Relaxed structures from a DFT study of these cases:
- the reaction Al(NMe3)* + NMe3(g) → Al(NMe3)2* at the added Al atom (originally bonded to 5 F) on α-AlF3(01-12) with one added AlF3 unit
- the reaction Al(NMe3)2* + 3 F* → AlF3(NMe3)2(g) at the added Al atom (originally bonded to 5 F) on α-AlF3(01-12) with one added AlF3 unit
- the reaction Al* + 3 F* → AlF3(g) at the added Al atom (originally bonded to 5 F) on α-AlF3(01-12) with one added AlF3 unit
- the reaction Al* + 3 F* + 2 NMe3(g) → AlF3(NMe3)2(g) at the added Al atom (originally bonded to 5 F) on α-AlF3(01-12) with one added AlF3 unit
- the etch reaction AlF3(s) + 2 NMe3(g) → AlF3(NMe3)2(g) of bulk AlF3 (R-3c)
- the added Al atom (originally bonded to 5 F) carrying 1 NMe3 on α-AlF3(01-12) with one added AlF3 unit
- the added Al atom (originally bonded to 5 F) carrying 2 NMe3 on α-AlF3(01-12) with one added AlF3 unit

They can include metastable forms and reference structures, such as a clean host or a free molecule. Learned potentials proposed many of the starting structures, and made any amorphous part.

A slab (Al49C6F147H18N2), relaxed in r2SCAN+rVV10 with the first 56 atoms held:
222
Lattice="13.872 0 0 0.5614 13.8607 0 0 0 32.5" pbc="T T F"
F 6.68 0.451 6
F 13.616 0.451 6.001
F 3.353 3.916 6
F 10.285 3.914 6.001
F 6.958 7.379 6.001
F 13.898 7.383 6
F 3.633 10.847 6
F 10.57 10.849 6.001
F 1.965 0.369 7.363
F 8.901 0.369 7.363
F 3.991 1.794 7.396
F 10.927 1.794 7.397
F 5.574 3.834 7.363
F 12.509 3.834 7.362
F 0.663 5.26 7.395
F 7.6 5.259 7.396
F 2.246 7.3 7.363
F 9.181 7.299 7.362
F 4.272 8.725 7.396
F 11.207 8.725 7.395
F 5.854 10.765 7.363
F 12.791 10.765 7.363
F 0.944 12.19 7.396
F 7.88 12.19 7.396
Al 0.153 0.141 7.579
Al 7.089 0.141 7.579
Al 3.762 3.606 7.579
Al 10.697 3.606 7.58
Al 0.434 7.072 7.579
Al 7.37 7.071 7.579
Al 4.042 10.536 7.579
Al 10.978 10.537 7.579
Al 3.605 0.18 7.966
Al 10.541 0.18 7.967
Al 0.277 3.646 7.966
Al 7.214 3.645 7.967
Al 3.886 7.111 7.966
Al 10.822 7.111 7.965
Al 0.559 10.576 7.966
Al 7.494 10.576 7.966
F 6.93 1.913 8.076
F 13.866 1.913 8.076
F 2.002 3.298 8.083
F 8.938 3.297 8.086
F 3.603 5.378 8.076
F 10.539 5.378 8.075
F 5.611 6.763 8.085
F 12.546 6.763 8.082
F 7.211 8.843 8.075
F 14.147 8.843 8.077
F 2.283 10.227 8.084
F 9.219 10.228 8.083
F 3.883 12.308 8.076
F 10.819 12.308 8.077
F 5.891 13.693 8.084
F 12.827 13.693 8.084
F 4.145 3.339 9.422
F 11.073 3.343 9.426
F 0.811 6.8 9.418
F 7.747 6.807 9.426
F 4.426 10.262 9.418
F 11.351 10.27 9.423
F 8.041 13.734 9.418
F 1.075 13.756 9.461
F 3.291 0.619 9.604
F 10.248 0.603 9.622
F 6.899 4.072 9.616
F 13.837 4.052 9.618
F 3.574 7.53 9.616
F 10.504 7.532 9.615
F 7.181 11 9.616
F 14.114 10.995 9.613
F 5.471 0.606 10.84
F 12.4 0.6 10.949
F 0.671 2.01 10.941
F 7.608 2.022 10.885
F 2.133 4.061 10.87
F 9.061 4.069 10.878
F 4.276 5.479 10.889
F 11.205 5.484 10.891
F 5.736 7.526 10.883
F 12.667 7.529 10.876
F 0.946 8.937 10.862
F 7.881 8.949 10.889
F 2.414 10.983 10.864
F 9.341 10.994 10.882
F 4.574 12.406 10.86
F 11.492 12.412 10.892
Al 7.215 0.28 11.13
Al 3.878 3.738 11.136
Al 10.815 3.742 11.143
Al 0.549 7.205 11.133
Al 7.487 7.21 11.141
Al 4.161 10.669 11.131
Al 11.098 10.673 11.139
Al 0.284 0.268 11.229
Al 3.756 0.278 11.314
Al 0.698 10.664 11.345
Al 10.686 0.282 11.367
Al 0.416 3.742 11.358
Al 7.351 3.75 11.35
Al 4.02 7.208 11.352
Al 10.957 7.213 11.353
Al 7.629 10.68 11.353
F 3.508 2.038 11.613
F 10.42 2.047 11.619
F 5.599 3.424 11.614
F 12.528 3.429 11.619
F 7.101 5.513 11.621
F 14.032 5.512 11.596
F 2.268 6.884 11.612
F 9.202 6.89 11.617
F 3.776 8.97 11.612
F 10.704 8.975 11.615
F 12.811 10.34 11.606
F 5.878 10.351 11.612
F 7.38 12.445 11.614
F 14.323 12.412 11.621
F 2.587 13.788 11.603
F 9.485 13.819 11.61
F 6.908 0.749 12.875
F 3.572 4.193 12.88
F 10.486 4.205 12.88
F 7.179 7.677 12.883
F 14.111 7.668 12.869
F 3.859 11.127 12.867
F 10.771 11.135 12.873
F 4.244 0.019 13.011
F 0.03 0.668 12.97
F 1.104 10.342 13.047
F 11.024 0.012 13.093
F 0.827 3.532 13.065
F 7.733 3.485 13.077
F 4.409 6.933 13.073
F 11.34 6.944 13.077
F 7.996 10.41 13.082
F 2.203 0.707 14.218
F 12.939 11.022 14.346
F 1.248 12.48 14.318
F 5.716 4.116 14.42
F 12.643 4.138 14.383
F 0.941 5.626 14.426
F 7.862 5.618 14.445
F 2.395 7.576 14.422
F 9.327 7.569 14.429
F 4.533 9.072 14.398
F 11.47 9.075 14.432
F 8.116 12.543 14.413
Al 7.309 0.422 14.522
F 9.05 0.618 14.497
F 4.288 2.158 14.496
F 11.183 2.153 14.461
Al 3.968 3.902 14.532
Al 10.913 3.889 14.524
Al 0.648 7.355 14.519
Al 7.585 7.358 14.531
Al 4.237 10.807 14.525
Al 11.203 10.814 14.514
F 5.989 11.015 14.484
Al 0.479 0.375 14.724
Al 3.867 0.391 14.776
Al 10.856 0.388 14.937
Al 0.535 3.87 14.908
Al 7.48 3.871 14.913
Al 4.153 7.341 14.91
Al 11.095 7.329 14.92
Al 0.833 10.81 14.87
Al 7.766 10.797 14.926
F 0.221 2.121 15.043
F 4.122 12.487 15.019
F 5.663 0.119 15.115
F 12.615 0.069 15.074
F 7.169 2.067 15.128
F 2.355 3.577 15.121
F 9.276 3.573 15.108
F 3.854 5.544 15.14
F 10.775 5.533 15.141
F 5.957 7.038 15.103
F 12.891 7.03 15.1
F 0.521 8.997 15.119
F 2.629 10.481 15.121
F 9.565 10.498 15.09
F 7.466 8.998 15.157
F 11.084 12.439 15.159
F 1.051 0.111 16.356
F 3.511 0.702 16.434
F 10.575 0.773 16.539
F 7.168 4.248 16.508
F 0.212 4.314 16.48
F 10.8 7.74 16.507
F 3.88 7.756 16.499
F 7.508 11.236 16.517
F 14.317 11.184 16.452
H 5.813 13.283 17.537
F 3.164 12.392 17.618
H 13.656 13.143 17.556
Al 2.235 0.177 17.838
H 4.975 1.825 17.854
H 13.184 1 18.03
F 1.924 1.82 18.119
C 13.746 13.833 18.388
H 1.094 11.518 18.634
C 5.614 13.173 18.598
H 5.215 12.177 18.768
C 4.679 1.67 18.889
N 4.069 0.329 19.04
N 1.14 13.563 19.125
H 12.899 13.689 19.066
H 3.951 2.428 19.164
H 6.55 13.299 19.153
H 5.568 1.748 19.524
C 1.126 12.138 19.526
H 0.631 1.589 20.059
H 2.029 11.904 20.086
H 14.122 11.939 20.154
C 0.528 0.544 20.342
C 3.843 0.118 20.48
H 3.906 13.024 20.642
H 13.444 0.39 20.854
H 3.237 0.93 20.874
H 4.8 0.107 21.015
H 1.324 0.262 21.023

A slab (Al49C6F147H18N2), relaxed in r2SCAN+rVV10 with the first 56 atoms held:
222
Lattice="13.872 0 0 0.5614 13.8607 0 0 0 32.5" pbc="T T F"
F 6.68 0.451 6
F 13.616 0.451 6.001
F 3.353 3.916 6
F 10.285 3.914 6.001
F 6.958 7.379 6.001
F 13.898 7.383 6
F 3.633 10.847 6
F 10.57 10.849 6.001
F 1.965 0.369 7.363
F 8.901 0.369 7.363
F 3.991 1.794 7.396
F 10.927 1.794 7.397
F 5.574 3.834 7.363
F 12.509 3.834 7.362
F 0.663 5.26 7.395
F 7.6 5.259 7.396
F 2.246 7.3 7.363
F 9.181 7.299 7.362
F 4.272 8.725 7.396
F 11.207 8.725 7.395
F 5.854 10.765 7.363
F 12.791 10.765 7.363
F 0.944 12.19 7.396
F 7.88 12.19 7.396
Al 0.153 0.141 7.579
Al 7.089 0.141 7.579
Al 3.762 3.606 7.579
Al 10.697 3.606 7.58
Al 0.434 7.072 7.579
Al 7.37 7.071 7.579
Al 4.042 10.536 7.579
Al 10.978 10.537 7.579
Al 3.605 0.18 7.966
Al 10.541 0.18 7.967
Al 0.277 3.646 7.966
Al 7.214 3.645 7.967
Al 3.886 7.111 7.966
Al 10.822 7.111 7.965
Al 0.559 10.576 7.966
Al 7.494 10.576 7.966
F 6.93 1.913 8.076
F 13.866 1.913 8.076
F 2.002 3.298 8.083
F 8.938 3.297 8.086
F 3.603 5.378 8.076
F 10.539 5.378 8.075
F 5.611 6.763 8.085
F 12.546 6.763 8.082
F 7.211 8.843 8.075
F 14.147 8.843 8.077
F 2.283 10.227 8.084
F 9.219 10.228 8.083
F 3.883 12.308 8.076
F 10.819 12.308 8.077
F 5.891 13.693 8.084
F 12.827 13.693 8.084
F 4.144 3.34 9.422
F 11.072 3.343 9.426
F 0.811 6.8 9.418
F 7.746 6.807 9.426
F 4.426 10.263 9.418
F 11.35 10.27 9.423
F 8.04 13.734 9.418
F 1.074 13.757 9.462
F 3.291 0.618 9.604
F 10.249 0.602 9.622
F 6.899 4.072 9.616
F 13.838 4.051 9.619
F 3.574 7.529 9.616
F 10.505 7.532 9.615
F 7.181 10.999 9.615
F 14.113 10.995 9.613
F 5.471 0.607 10.839
F 0.671 2.01 10.94
F 7.608 2.022 10.884
F 2.132 4.061 10.871
F 9.062 4.068 10.878
F 4.276 5.479 10.889
F 11.205 5.483 10.89
F 5.736 7.526 10.884
F 12.667 7.529 10.875
F 0.945 8.936 10.86
F 7.881 8.949 10.889
F 2.414 10.983 10.863
F 9.34 10.993 10.881
F 4.574 12.406 10.861
F 11.492 12.412 10.892
F 12.401 0.599 10.95
Al 7.215 0.28 11.131
Al 3.879 3.739 11.137
Al 10.816 3.741 11.143
Al 0.549 7.204 11.133
Al 7.487 7.21 11.142
Al 4.161 10.669 11.132
Al 11.097 10.673 11.139
Al 0.284 0.268 11.23
Al 3.756 0.279 11.315
Al 0.698 10.664 11.344
Al 10.686 0.282 11.367
Al 0.416 3.742 11.358
Al 7.351 3.75 11.351
Al 4.02 7.208 11.353
Al 10.957 7.212 11.353
Al 7.628 10.68 11.353
F 3.507 2.039 11.611
F 10.42 2.047 11.619
F 5.599 3.423 11.614
F 12.528 3.428 11.617
F 7.101 5.512 11.62
F 14.031 5.511 11.597
F 2.267 6.884 11.612
F 9.202 6.89 11.616
F 3.776 8.969 11.611
F 10.704 8.974 11.614
F 12.81 10.339 11.604
F 5.878 10.351 11.611
F 7.38 12.445 11.613
F 14.323 12.412 11.621
F 2.587 13.788 11.603
F 9.485 13.819 11.609
F 6.909 0.75 12.875
F 3.574 4.195 12.881
F 10.487 4.205 12.88
F 7.179 7.677 12.884
F 14.111 7.668 12.869
F 3.858 11.126 12.867
F 10.769 11.134 12.873
F 4.245 0.024 13.011
F 0.031 0.669 12.971
F 1.104 10.338 13.045
F 11.023 0.01 13.093
F 0.826 3.528 13.066
F 7.733 3.484 13.077
F 4.408 6.934 13.074
F 11.34 6.945 13.077
F 7.994 10.409 13.082
F 2.204 0.708 14.221
F 12.938 11.021 14.338
F 1.247 12.479 14.309
F 5.717 4.119 14.424
F 12.644 4.133 14.384
F 0.939 5.625 14.424
F 7.862 5.618 14.445
F 2.394 7.575 14.425
F 9.327 7.569 14.429
F 4.53 9.073 14.398
F 11.47 9.075 14.435
F 8.115 12.542 14.41
Al 7.308 0.42 14.523
F 9.049 0.615 14.501
F 4.29 2.16 14.494
F 11.184 2.151 14.459
Al 3.969 3.903 14.534
Al 10.914 3.887 14.525
Al 0.647 7.355 14.52
Al 7.585 7.357 14.532
Al 4.235 10.809 14.527
Al 11.203 10.814 14.514
F 5.988 11.013 14.487
Al 0.481 0.371 14.726
Al 3.87 0.394 14.78
Al 10.856 0.386 14.938
Al 0.537 3.867 14.908
Al 7.481 3.87 14.914
Al 4.153 7.342 14.912
Al 11.094 7.328 14.921
Al 0.831 10.81 14.865
Al 7.765 10.797 14.926
F 4.123 12.491 15.01
F 5.664 0.118 15.115
F 12.616 0.068 15.075
F 0.225 2.117 15.052
F 7.169 2.066 15.128
F 2.355 3.578 15.119
F 9.278 3.571 15.106
F 3.854 5.545 15.143
F 10.777 5.531 15.141
F 5.957 7.039 15.103
F 12.891 7.03 15.101
F 0.52 8.998 15.12
F 2.626 10.483 15.121
F 9.564 10.498 15.089
F 7.467 8.998 15.159
F 11.086 12.438 15.161
F 1.052 0.086 16.356
F 3.508 0.715 16.437
F 14.309 11.191 16.445
F 10.577 0.775 16.54
F 7.174 4.245 16.51
F 0.212 4.316 16.479
F 10.799 7.738 16.508
F 3.881 7.761 16.5
F 7.51 11.238 16.517
F 3.225 12.374 17.567
H 13.616 13.217 17.588
Al 2.251 0.148 17.83
H 5.404 0.852 17.764
H 5.707 12.95 17.793
H 13.258 1.065 18.057
F 1.963 1.797 18.104
C 13.211 0.039 18.416
C 5.792 13.85 18.4
H 1.048 11.526 18.573
N 1.175 13.555 19.108
H 6.638 13.74 19.087
H 12.943 13.8 19.123
N 3.984 0.188 19.181
H 4.163 2.284 19.192
C 1.102 12.123 19.479
H 4.395 11.998 19.614
C 4.111 1.467 19.908
H 1.99 11.838 20.038
H 0.68 1.569 20.058
H 14.087 11.948 20.097
C 4.502 12.936 20.154
C 0.644 0.518 20.337
H 5.014 1.458 20.53
H 3.239 1.626 20.537
H 5.424 12.919 20.744
H 3.664 13.061 20.835
H 1.517 0.274 20.937
H 13.621 0.32 20.936

A slab (Al49C6F147H18N2), relaxed in r2SCAN+rVV10 with the first 56 atoms held:
222
Lattice="13.872 0 0 0.5614 13.8607 0 0 0 32.5" pbc="T T F"
F 6.68 0.451 6
F 13.616 0.451 6.001
F 3.353 3.916 6
F 10.285 3.914 6.001
F 6.958 7.379 6.001
F 13.898 7.383 6
F 3.633 10.847 6
F 10.57 10.849 6.001
F 1.965 0.369 7.363
F 8.901 0.369 7.363
F 3.991 1.794 7.396
F 10.927 1.794 7.397
F 5.574 3.834 7.363
F 12.509 3.834 7.362
F 0.663 5.26 7.395
F 7.6 5.259 7.396
F 2.246 7.3 7.363
F 9.181 7.299 7.362
F 4.272 8.725 7.396
F 11.207 8.725 7.395
F 5.854 10.765 7.363
F 12.791 10.765 7.363
F 0.944 12.19 7.396
F 7.88 12.19 7.396
Al 0.153 0.141 7.579
Al 7.089 0.141 7.579
Al 3.762 3.606 7.579
Al 10.697 3.606 7.58
Al 0.434 7.072 7.579
Al 7.37 7.071 7.579
Al 4.042 10.536 7.579
Al 10.978 10.537 7.579
Al 3.605 0.18 7.966
Al 10.541 0.18 7.967
Al 0.277 3.646 7.966
Al 7.214 3.645 7.967
Al 3.886 7.111 7.966
Al 10.822 7.111 7.965
Al 0.559 10.576 7.966
Al 7.494 10.576 7.966
F 6.93 1.913 8.076
F 13.866 1.913 8.076
F 2.002 3.298 8.083
F 8.938 3.297 8.086
F 3.603 5.378 8.076
F 10.539 5.378 8.075
F 5.611 6.763 8.085
F 12.546 6.763 8.082
F 7.211 8.843 8.075
F 14.147 8.843 8.077
F 2.283 10.227 8.084
F 9.219 10.228 8.083
F 3.883 12.308 8.076
F 10.819 12.308 8.077
F 5.891 13.693 8.084
F 12.827 13.693 8.084
F 11.079 3.339 9.417
F 0.811 6.802 9.417
F 7.75 6.81 9.424
F 4.429 10.251 9.408
F 11.351 10.273 9.425
F 8.045 13.726 9.416
F 4.118 3.362 9.473
F 1.073 13.749 9.455
F 3.28 0.622 9.598
F 10.245 0.601 9.623
F 6.907 4.072 9.615
F 13.854 4.065 9.615
F 3.572 7.518 9.619
F 10.503 7.541 9.613
F 7.176 11.004 9.614
F 14.107 10.999 9.612
F 5.471 0.594 10.837
F 4.566 12.398 10.817
F 12.399 0.598 10.945
F 0.667 2.007 10.926
F 7.625 2.012 10.873
F 2.14 4.061 10.948
F 9.069 4.071 10.857
F 11.207 5.491 10.879
F 5.736 7.53 10.873
F 12.665 7.538 10.87
F 0.94 8.944 10.859
F 7.879 8.955 10.888
F 2.408 10.986 10.856
F 9.34 10.997 10.882
F 11.492 12.415 10.896
F 4.275 5.475 10.951
Al 7.217 0.283 11.125
Al 10.814 3.747 11.128
Al 0.547 7.208 11.129
Al 7.484 7.208 11.139
Al 4.157 10.669 11.112
Al 11.096 10.676 11.139
Al 0.283 0.269 11.213
Al 3.753 0.267 11.294
Al 0.416 3.747 11.343
Al 3.891 3.733 11.254
Al 10.955 7.217 11.348
Al 0.694 10.667 11.34
Al 7.625 10.684 11.346
Al 10.684 0.287 11.365
Al 7.36 3.745 11.352
Al 4.02 7.205 11.356
F 3.508 2.002 11.634
F 10.423 2.05 11.618
F 5.63 3.391 11.614
F 12.525 3.43 11.592
F 7.109 5.511 11.62
F 14.023 5.518 11.597
F 2.26 6.901 11.618
F 9.203 6.898 11.617
F 3.773 8.981 11.599
F 10.703 8.98 11.618
F 12.809 10.346 11.614
F 5.873 10.363 11.616
F 7.383 12.448 11.614
F 14.32 12.415 11.624
F 2.58 13.778 11.598
F 9.487 13.818 11.62
F 3.846 11.161 12.849
F 6.894 0.748 12.875
F 10.497 4.219 12.861
F 7.182 7.693 12.874
F 14.094 7.687 12.862
F 10.769 11.142 12.877
F 13.895 0.666 12.964
F 0.766 3.506 13.048
F 3.663 4.125 13.002
F 4.791 13.759 12.984
F 11.038 0.013 13.095
F 7.794 3.461 13.057
F 4.424 6.983 13.066
F 11.338 6.958 13.077
F 1.103 10.353 13.051
F 7.996 10.433 13.083
F 2.191 0.667 14.234
F 4.294 2.061 14.304
F 5.799 4.151 14.345
F 1.257 12.485 14.33
F 11.211 2.153 14.443
F 12.639 4.144 14.381
F 0.924 5.641 14.416
F 7.91 5.635 14.392
F 2.384 7.619 14.411
F 9.333 7.606 14.443
F 4.556 9.09 14.369
F 11.474 9.091 14.45
F 12.939 11.042 14.359
Al 7.31 0.451 14.519
F 9.055 0.631 14.49
Al 10.908 3.893 14.502
Al 0.648 7.371 14.503
Al 7.588 7.357 14.518
Al 4.242 10.805 14.484
Al 11.202 10.827 14.517
F 5.985 11.061 14.477
F 8.113 12.565 14.45
Al 0.462 0.364 14.698
Al 3.887 0.404 14.694
Al 4.072 3.838 14.81
Al 0.543 3.878 14.84
Al 10.856 0.4 14.929
Al 7.482 3.896 14.897
Al 4.156 7.332 14.895
Al 11.093 7.335 14.919
Al 0.827 10.804 14.871
Al 7.768 10.8 14.913
F 2.288 3.544 15.029
F 5.651 0.118 15.129
F 12.623 0.061 15.102
F 0.215 2.098 15.057
F 7.171 2.074 15.149
F 9.294 3.552 15.081
F 10.774 5.538 15.13
F 3.818 5.601 15.089
F 5.972 7.039 15.105
F 12.893 7.042 15.1
F 0.507 9.01 15.124
F 7.455 9.012 15.135
F 2.645 10.492 15.119
F 9.563 10.514 15.098
F 4.109 12.49 15.085
F 11.079 12.455 15.163
F 1.089 0.116 16.394
F 3.448 0.706 16.441
F 4.417 3.427 16.414
F 10.593 0.801 16.534
F 0.208 4.258 16.451
F 7.302 4.323 16.497
F 10.815 7.734 16.515
F 3.899 7.83 16.472
F 0.495 11.213 16.452
F 7.495 11.206 16.518
H 5.667 12.925 17.036
H 2.075 3.08 17.245
H 13.768 1.985 17.328
Al 2.331 0.129 17.738
H 5.168 1.421 17.891
H 4.663 11.724 17.901
C 5.356 12.56 18.005
C 2.114 2.951 18.318
C 13.9 1.691 18.361
F 2.298 12.597 18.419
H 13.459 0.711 18.537
H 6.247 12.215 18.53
H 3.155 2.967 18.631
N 1.49 1.649 18.694
H 1.562 3.767 18.788
N 4.696 13.648 18.788
C 5.076 0.935 18.861
H 13.426 2.44 18.997
H 6.058 0.587 19.194
H 4.708 1.663 19.582
H 3.83 12.251 20.108
C 1.582 1.495 20.167
C 4.524 13.085 20.153
H 1.224 0.509 20.459
H 2.611 1.635 20.484
H 5.495 12.742 20.52
H 0.969 2.264 20.642
H 4.146 13.837 20.837

A slab (Al49C6F147H18N2), relaxed in r2SCAN+rVV10 with the first 56 atoms held:
222
Lattice="13.872 0 0 0.5614 13.8607 0 0 0 32.5" pbc="T T F"
F 6.68 0.451 6
F 13.616 0.451 6.001
F 3.353 3.916 6
F 10.285 3.914 6.001
F 6.958 7.379 6.001
F 13.898 7.383 6
F 3.633 10.847 6
F 10.57 10.849 6.001
F 1.965 0.369 7.363
F 8.901 0.369 7.363
F 3.991 1.794 7.396
F 10.927 1.794 7.397
F 5.574 3.834 7.363
F 12.509 3.834 7.362
F 0.663 5.26 7.395
F 7.6 5.259 7.396
F 2.246 7.3 7.363
F 9.181 7.299 7.362
F 4.272 8.725 7.396
F 11.207 8.725 7.395
F 5.854 10.765 7.363
F 12.791 10.765 7.363
F 0.944 12.19 7.396
F 7.88 12.19 7.396
Al 0.153 0.141 7.579
Al 7.089 0.141 7.579
Al 3.762 3.606 7.579
Al 10.697 3.606 7.58
Al 0.434 7.072 7.579
Al 7.37 7.071 7.579
Al 4.042 10.536 7.579
Al 10.978 10.537 7.579
Al 3.605 0.18 7.966
Al 10.541 0.18 7.967
Al 0.277 3.646 7.966
Al 7.214 3.645 7.967
Al 3.886 7.111 7.966
Al 10.822 7.111 7.965
Al 0.559 10.576 7.966
Al 7.494 10.576 7.966
F 6.93 1.913 8.076
F 13.866 1.913 8.076
F 2.002 3.298 8.083
F 8.938 3.297 8.086
F 3.603 5.378 8.076
F 10.539 5.378 8.075
F 5.611 6.763 8.085
F 12.546 6.763 8.082
F 7.211 8.843 8.075
F 14.147 8.843 8.077
F 2.283 10.227 8.084
F 9.219 10.228 8.083
F 3.883 12.308 8.076
F 10.819 12.308 8.077
F 5.891 13.693 8.084
F 12.827 13.693 8.084
F 11.079 3.34 9.418
F 0.808 6.801 9.418
F 7.752 6.811 9.423
F 4.431 10.25 9.403
F 11.353 10.273 9.424
F 8.041 13.729 9.421
F 4.116 3.363 9.474
F 1.074 13.745 9.451
F 3.285 0.617 9.602
F 10.244 0.601 9.623
F 6.911 4.071 9.615
F 13.857 4.063 9.617
F 3.57 7.519 9.618
F 10.504 7.541 9.613
F 7.177 11.005 9.614
F 14.097 11.002 9.609
F 5.471 0.594 10.85
F 2.402 10.982 10.843
F 4.565 12.399 10.814
F 12.398 0.594 10.943
F 0.667 2.004 10.925
F 7.626 2.011 10.876
F 9.072 4.073 10.862
F 4.273 5.476 10.946
F 11.208 5.492 10.882
F 5.736 7.533 10.869
F 12.663 7.537 10.874
F 0.935 8.943 10.856
F 7.88 8.957 10.883
F 9.342 11.001 10.88
F 11.491 12.415 10.899
F 2.139 4.061 10.953
Al 7.215 0.284 11.133
Al 10.816 3.747 11.131
Al 0.546 7.205 11.13
Al 7.482 7.209 11.137
Al 4.156 10.67 11.101
Al 11.094 10.676 11.137
Al 0.284 0.268 11.202
Al 3.754 0.267 11.307
Al 3.891 3.733 11.26
Al 10.953 7.217 11.349
Al 0.69 10.666 11.329
Al 7.626 10.684 11.345
Al 10.68 0.287 11.364
Al 0.418 3.745 11.35
Al 7.36 3.746 11.353
Al 4.021 7.204 11.354
F 3.504 2.002 11.634
F 10.425 2.049 11.62
F 5.63 3.39 11.61
F 12.527 3.426 11.593
F 7.108 5.514 11.615
F 14.023 5.517 11.603
F 2.259 6.903 11.617
F 9.202 6.9 11.616
F 3.771 8.982 11.594
F 10.702 8.982 11.618
F 12.806 10.348 11.615
F 5.872 10.363 11.614
F 7.383 12.447 11.616
F 14.321 12.413 11.621
F 2.576 13.776 11.597
F 9.487 13.817 11.623
F 3.827 11.168 12.826
F 6.901 0.744 12.888
F 10.516 4.215 12.867
F 7.183 7.704 12.871
F 14.095 7.688 12.863
F 10.776 11.144 12.882
F 13.883 0.663 12.954
F 3.662 4.129 13.002
F 1.081 10.348 13.047
F 4.782 13.757 12.999
F 11.026 0.016 13.101
F 0.758 3.497 13.058
F 7.802 3.459 13.051
F 4.427 6.983 13.062
F 11.33 6.958 13.08
F 8.018 10.434 13.077
F 2.18 0.636 14.236
F 4.293 2.056 14.292
F 5.803 4.166 14.316
F 4.574 9.091 14.341
F 1.243 12.47 14.337
F 12.649 4.126 14.423
F 0.93 5.632 14.416
F 7.914 5.644 14.351
F 2.386 7.624 14.399
F 11.462 9.09 14.442
Al 4.261 10.802 14.444
F 12.934 11.03 14.425
F 5.996 11.069 14.403
Al 7.293 0.46 14.542
F 9.048 0.636 14.534
F 11.209 2.146 14.465
Al 10.914 3.893 14.512
Al 0.654 7.356 14.501
Al 7.586 7.359 14.515
F 9.332 7.609 14.47
Al 11.184 10.821 14.522
F 8.118 12.572 14.451
Al 0.459 0.36 14.667
Al 3.887 0.411 14.731
Al 4.08 3.837 14.823
Al 10.845 0.398 14.93
Al 0.571 3.867 14.867
Al 7.475 3.91 14.888
Al 4.159 7.334 14.889
Al 11.095 7.331 14.924
Al 0.832 10.781 14.853
Al 7.753 10.812 14.905
F 2.303 3.526 15.027
F 12.625 0.046 15.094
F 0.23 2.078 15.069
F 7.165 2.093 15.146
F 9.296 3.555 15.075
F 10.78 5.539 15.138
F 3.811 5.612 15.086
F 5.973 7.042 15.109
F 12.897 7.04 15.092
F 0.512 9 15.136
F 7.447 9.021 15.124
F 2.651 10.471 15.067
F 9.55 10.521 15.119
F 4.124 12.464 15.083
F 5.649 0.112 15.159
F 11.073 12.451 15.164
F 1.052 0.069 16.415
F 3.396 0.703 16.426
F 4.466 3.436 16.399
F 3.889 7.893 16.448
F 0.25 4.262 16.472
F 7.334 4.382 16.476
F 10.849 7.742 16.523
F 0.584 11.19 16.47
F 7.417 11.225 16.498
F 10.639 0.768 16.555
H 3.133 11.484 17.044
H 13.062 1.371 17.175
H 5.261 12.691 17.222
Al 2.128 0.552 17.766
H 0.212 2.642 17.905
H 13.834 12.929 17.908
C 13.449 1.779 18.1
C 3.112 11.516 18.126
C 5.091 12.909 18.27
H 2.078 11.388 18.434
H 4.897 0.047 18.502
H 3.728 10.711 18.534
F 2.763 1.835 18.603
N 3.628 12.833 18.587
H 12.596 2.09 18.708
N 0.341 0.727 18.841
H 5.617 12.162 18.865
C 13.922 13.373 18.898
H 12.928 13.64 19.263
H 14.36 12.644 19.58
C 3.525 12.878 20.068
C 0.513 1.263 20.216
H 1.089 2.182 20.169
H 2.499 12.687 20.369
H 3.849 13.854 20.424
H 4.161 12.099 20.494
H 13.398 1.463 20.642
H 1.026 0.549 20.851
